Relaxed structures from a DFT study of the gas-phase protolysis Ir(acac)(CO)2 + CH3OH → Ir(CH3O)(CO)2 + Hacac; Hacac: acetylacetone (enol), acac: acetylacetonate

They can include metastable forms and fragments. Learned potentials proposed many of the starting structures.

The reactants' complex (8 C, 11 H, 1 Ir and 5 O atoms, singlet), relaxed in ωB97X-D3(BJ):
25
pbc="F F F"
Ir -1.574 0.454 1.468
C 2.468 -1.192 -2.57
H 2.752 -0.371 -3.244
H 3.389 -1.549 -2.079
H 2.027 -2.02 -3.141
C 1.501 -0.723 -1.502
O 0.566 -1.488 -1.194
C 1.746 0.58 -0.931
H 2.486 1.211 -1.427
C 1.124 1.069 0.199
C 1.338 2.488 0.662
H 1.638 2.49 1.721
H 2.097 3.011 0.064
H 0.387 3.04 0.584
O 0.366 0.314 0.935
C -3.386 0.393 1.801
O -4.518 0.355 1.981
C -1.39 1.794 2.709
O -1.25 2.626 3.484
C -2.244 -2.321 0.185
H -1.805 -2.88 1.027
H -2.128 -2.903 -0.742
H -3.314 -2.154 0.376
O -1.609 -1.054 0.019
H -0.666 -1.171 -0.386
